Monoclinic LiPoO2Br from first principles

The starting structure is a guess, made by putting other elements into another crystal's structure, with its cell estimated from like compounds, by learned potentials and a fit to DFT's volumes.

How was it computed?
We optimised the atoms and lattice with plane-wave r2SCAN in our DFT code, keeping the symmetry. For comparison we relaxed it with the hybrid HSE06 (our DFT code) and PBEsol (our DFT code).

Computing times, on virtual CPUs of a shared Intel Xeon server
Method | k-points | One run
r2SCAN (our DFT code) | 4×6×4 | 2.3 min on 2 CPUs
r2SCAN (VASP) | 4×6×4 | not given
PBEsol (our DFT code) | 4×6×4 | 3.5 min on 1 CPU
r2SCAN+rVV10 (our DFT code) | 4×6×4 | 69 s on 2 CPUs
HSE06 (our DFT code) | 4×6×4 | 3.7 min on 4 CPUs
HSEsol (our DFT code) | 3×4×3 | 3.8 min on 2 CPUs
One run is the wall time to compute the 10-atom cell from scratch, at fixed geometry with those k-points, plus any analysis of its bands, orbitals and charges, which differs between methods. Semilocal runs correct the energies, forces and stresses of HSEsol (our DFT code) for a coarse k-mesh, and a single run's time leaves them out.

The formation energy's elemental references include the Br2 molecule. Spin-orbit coupling splits the 6p bands of Po by 2 eV or more, so the gaps, masses and densities of states of a method without it are rough.

Where are the atoms?
The crystal is monoclinic (P21/m). Its primitive cell in POSCAR format:
LiPoO2Br
1.0
6.3441 0 0.1713
0 4.1022 0
-0.1191 0 7.1897
Li O Br Po
2 4 2 2
Direct
0.0667 0.75 0.3843
0.9333 0.25 0.6157
0.0259 0.75 0.6484
0.9741 0.25 0.3516
0.9354 0.75 0.084
0.0646 0.25 0.916
0.4722 0.75 0.2683
0.5278 0.25 0.7317
0.1902 0.75 0.8767
0.8098 0.25 0.1233

What does the calculation predict?
Property | r2SCAN | HSE06 | PBEsol
Band gap (eV) | 3.67 | 4.31 | 3.26
Formation energy (eV/atom) | −1.405 | −1.273 | −1.342
Volume per atom (Å³) | 18.72 | 18.77 | 18.53
Bulk modulus (GPa) | n/a | n/a | 39
Harmonic-mean electron mass (m_e) | 1.018 | n/a | 1.020
Shear modulus (GPa) | n/a | n/a | 19

In r2SCAN the gap is indirect; the valence edge is mainly Br p and O p; the conduction edge is mainly Po p.

What is known of its stability?
At 0 K, PBEsol finds no imaginary vibration at the zone centre.